Relaxed structures: I-4 Ni3P(110) on Fd-3m Ge(100)

3 cells of Ni3P(110) on 5 of Ge(100), with [1-13] along [01-3]; the film is strained by +1.1% and −2.3% in the plane and +1.0% along its normal. The learned potential PET-MAD placed the film on the substrate, for up to three pairs of terminations. DFT then relaxed up to 6 Å on each side of the interface, with the rest of the substrate held and the rest of the film rigid, and the same atoms of each slab alone.

The interface (80 Ge, 10 H, 72 Ni and 24 P atoms), relaxed in r2SCAN+rVV10:
186
Lattice="4.0008 8.0016 0 -8.0016 4.0008 0 0 0 48" pbc="T T F"
H -2.807 2.016 6.533
H -1.188 2.007 6.538
H -6.807 6.016 6.533
H -5.189 6.008 6.538
H -2.807 6.016 6.533
H -1.188 6.008 6.538
H 1.194 6.016 6.533
H 2.812 6.008 6.538
H -2.807 10.017 6.533
H -1.188 10.009 6.538
Ge -3.996 2.009 7.477
Ge 0.005 2.009 7.477
Ge -3.996 6.01 7.477
Ge 0.005 6.01 7.477
Ge -3.996 10.011 7.477
Ge 0.003 0.008 8.855
Ge -3.997 4.009 8.855
Ge 0.003 4.009 8.855
Ge -3.997 8.01 8.855
Ge 0.003 8.01 8.855
Ge -5.998 4.005 10.264
Ge -1.997 4.005 10.264
Ge 2.004 4.005 10.264
Ge -1.997 8.006 10.264
Ge 2.004 8.006 10.264
Ge -1.999 2.005 11.685
Ge -6 6.005 11.685
Ge -1.999 6.005 11.685
Ge 2.001 6.005 11.685
Ge -2 10.006 11.685
Ge -4.001 2 13.101
Ge 0 2 13.101
Ge -4.001 6.001 13.101
Ge 0 6.001 13.101
Ge -4.001 10.002 13.101
Ge 0 0 14.516
Ge -4.001 4.001 14.516
Ge 0 4.001 14.516
Ge -4.001 8.002 14.516
Ge 0 8.002 14.516
Ge -6.001 4.001 15.93
Ge -2 4.001 15.93
Ge 2 4.001 15.93
Ge -2 8.002 15.93
Ge 2 8.002 15.93
Ge -2 2 17.345
Ge -6.001 6.001 17.345
Ge -2 6.001 17.345
Ge 2 6.001 17.345
Ge -2 10.002 17.345
Ge -4.001 2 18.759
Ge 0 2 18.759
Ge -4.001 6.001 18.759
Ge 0 6.001 18.759
Ge -4.001 10.002 18.759
Ge 0 0 20.174
Ge -4.001 4.001 20.174
Ge 0 4.001 20.174
Ge -4.001 8.002 20.174
Ge 0 8.002 20.174
Ge -6.001 4.001 21.588
Ge -2 4.001 21.588
Ge 2 4.001 21.588
Ge -2 8.002 21.588
Ge 2 8.002 21.588
Ge -2 2 23.003
Ge -6.001 6.001 23.003
Ge -2 6.001 23.003
Ge 2 6.001 23.003
Ge -2 10.002 23.003
Ge -0.007 2.088 24.421
Ge -3.996 5.939 24.403
Ge 0.002 9.905 24.435
Ge -3.994 10.043 24.388
Ge -0.005 5.99 24.451
Ge -3.971 7.998 25.707
Ge -0.022 0.081 25.767
Ge -3.986 3.9 25.812
Ge -0.027 4.046 25.951
Ge 0.018 7.93 25.951
Ge -6.019 4.078 27.17
Ge -5.897 8.116 27.206
Ge -2.078 8 27.28
Ge 2.096 8.012 27.334
Ge -2.085 4.035 27.377
Ge -2.612 10.08 28.45
Ge -5.456 6.082 28.46
Ge -2.842 6.049 28.634
Ge 2.793 6.002 28.623
Ge -2.011 1.997 28.766
Ni -5.469 2.947 30.433
Ni 1.243 2.909 30.401
Ni -0.164 6.97 30.493
Ni -3.522 9.33 30.5
Ni -0.811 1.293 30.594
Ni -2.118 5.284 30.648
Ni -4.637 5.569 30.645
Ni 0.67 9.558 30.674
P -0.054 4.732 30.806
Ni 1.975 5.581 30.756
P -1.408 8.768 30.846
P -6.742 4.732 30.863
P -3.511 3.704 31.27
P -4.865 7.738 31.304
P 1.788 7.72 31.303
Ni -2.744 7.256 31.696
Ni -1.376 3.236 31.761
Ni -4.095 11.255 31.78
Ni -5.445 4.134 32.583
Ni 1.182 4.093 32.584
Ni -0.139 8.129 32.609
Ni -0.709 5.749 32.745
Ni -2.077 9.738 32.736
Ni 0.603 1.73 32.753
Ni -1.652 0.979 33.091
Ni -2.97 4.983 33.073
Ni -4.311 8.988 33.073
Ni -3.534 2.545 33.173
Ni -4.836 6.545 33.174
Ni 1.796 6.54 33.2
Ni -0.923 3.353 34.093
Ni -2.27 7.361 34.059
Ni -3.592 11.355 34.095
P -6.182 5.051 34.402
P 0.482 5.051 34.406
P -0.86 9.059 34.405
P -2.878 3.786 34.939
P -4.212 7.784 34.945
Ni -5.121 3.196 35.007
Ni 1.551 3.188 35.003
Ni 0.202 7.197 35.018
P 2.453 7.785 34.955
Ni -0.177 1.437 35.385
Ni -2.799 1.591 35.367
Ni -1.512 5.445 35.377
Ni -4.128 5.585 35.367
Ni 2.546 5.583 35.373
Ni -2.843 9.438 35.384
Ni -1.44 3.252 36.742
Ni -6.085 4.926 36.69
Ni 0.583 4.926 36.69
Ni -2.773 7.253 36.742
Ni -0.75 8.927 36.69
Ni -4.107 11.254 36.742
P 0.656 2.739 37.138
Ni -3.874 3.592 37.056
P -0.678 6.74 37.138
Ni -5.208 7.593 37.056
Ni 1.46 7.593 37.056
P -2.012 10.741 37.138
P -2.802 1.743 37.657
P -4.136 5.744 37.657
P 2.532 5.744 37.657
Ni -0.645 1.228 38.002
Ni -1.978 5.229 38.002
Ni -3.312 9.229 38.002
Ni -6.116 6.12 38.901
Ni 0.552 6.12 38.901
Ni -0.782 10.121 38.901
Ni -6.654 3.713 39.038
Ni 0.014 3.713 39.038
Ni -1.32 7.714 39.038
Ni -2.251 2.953 39.342
Ni -3.584 6.954 39.342
Ni 3.084 6.954 39.342
Ni -4.148 4.522 39.379
Ni -5.481 8.523 39.379
Ni 1.187 8.523 39.379
Ni -0.336 1.271 40.369
Ni -1.669 5.271 40.369
Ni -3.003 9.272 40.369
P -5.607 2.888 40.884
P 1.061 2.888 40.884
P -0.273 6.888 40.884
Ni -5.731 5.077 41.196
Ni 0.937 5.077 41.196
Ni -0.396 9.078 41.196
P -2.291 1.702 41.294
P -3.624 5.703 41.294
P -4.958 9.704 41.294
Ni -0.958 3.361 41.454
Ni -3.585 3.49 41.469
Ni -2.291 7.362 41.454
Ni -4.919 7.49 41.469
Ni 1.749 7.49 41.469
Ni -3.625 11.363 41.454

The strained slab of I-4 Ni3P(110) alone (72 Ni and 24 P atoms), relaxed in r2SCAN+rVV10:
96
Lattice="4.0008 8.0016 0 -8.0016 4.0008 0 0 0 24" pbc="T T F"
Ni -0.639 1.257 6.57
Ni -5.275 2.936 6.565
Ni 1.393 2.936 6.565
Ni -1.973 5.258 6.57
Ni 0.06 6.937 6.565
Ni -3.307 9.259 6.57
P -6.581 4.718 6.709
P 0.087 4.718 6.709
P -1.247 8.719 6.709
Ni -4.527 5.47 6.849
Ni 2.141 5.47 6.849
Ni 0.807 9.471 6.849
P -3.29 3.652 7.112
P -4.623 7.653 7.112
P 2.045 7.653 7.112
Ni -1.214 3.201 7.653
Ni -2.547 7.202 7.653
Ni -3.881 11.203 7.653
Ni 0.655 1.706 8.679
Ni -5.463 4.093 8.651
Ni 1.205 4.093 8.651
Ni -0.678 5.707 8.679
Ni -0.129 8.094 8.651
Ni -2.012 9.707 8.679
Ni -1.618 0.951 8.976
Ni -2.952 4.952 8.976
Ni -4.285 8.953 8.976
Ni -3.507 2.548 9.107
Ni -4.841 6.549 9.107
Ni 1.827 6.549 9.107
Ni -0.946 3.333 10.026
Ni -2.279 7.334 10.027
Ni -3.613 11.335 10.026
P -6.209 5.037 10.384
P 0.459 5.037 10.384
P -0.874 9.038 10.384
P -2.894 3.779 10.867
P -4.228 7.78 10.867
P 2.44 7.78 10.867
Ni -5.119 3.167 10.98
Ni 1.55 3.167 10.98
Ni 0.216 7.167 10.98
Ni -0.19 1.426 11.338
Ni -2.792 1.58 11.312
Ni -1.523 5.426 11.338
Ni -4.126 5.581 11.312
Ni 2.542 5.581 11.312
Ni -2.857 9.427 11.338
Ni -6.083 4.922 12.64
Ni 0.585 4.922 12.64
Ni -0.749 8.923 12.64
Ni -1.438 3.248 12.692
Ni -2.772 7.249 12.692
Ni -4.105 11.25 12.692
Ni -3.873 3.589 13.006
Ni -5.207 7.589 13.006
Ni 1.461 7.589 13.006
P 0.657 2.735 13.088
P -0.677 6.736 13.088
P -2.01 10.737 13.088
P -2.801 1.739 13.607
P -4.135 5.74 13.607
P 2.533 5.74 13.607
Ni -0.643 1.224 13.952
Ni -1.977 5.225 13.952
Ni -3.31 9.226 13.952
Ni -6.115 6.116 14.851
Ni 0.553 6.116 14.851
Ni -0.78 10.117 14.851
Ni -6.653 3.709 14.988
Ni 0.015 3.709 14.988
Ni -1.318 7.71 14.988
Ni -2.249 2.949 15.292
Ni -4.147 4.518 15.329
Ni -3.583 6.95 15.292
Ni 3.085 6.95 15.292
Ni -5.48 8.519 15.329
Ni 1.188 8.519 15.329
Ni -0.334 1.267 16.319
Ni -1.668 5.268 16.319
Ni -3.001 9.268 16.319
P -5.606 2.884 16.834
P 1.062 2.884 16.834
P -0.271 6.884 16.834
Ni -5.729 5.073 17.146
Ni 0.939 5.073 17.146
Ni -0.395 9.074 17.146
P -2.289 1.698 17.244
P -3.623 5.699 17.244
P -4.957 9.7 17.244
Ni -0.956 3.358 17.405
Ni -3.584 3.486 17.419
Ni -2.29 7.358 17.405
Ni -4.917 7.486 17.419
Ni 1.751 7.486 17.419
Ni -3.624 11.359 17.405
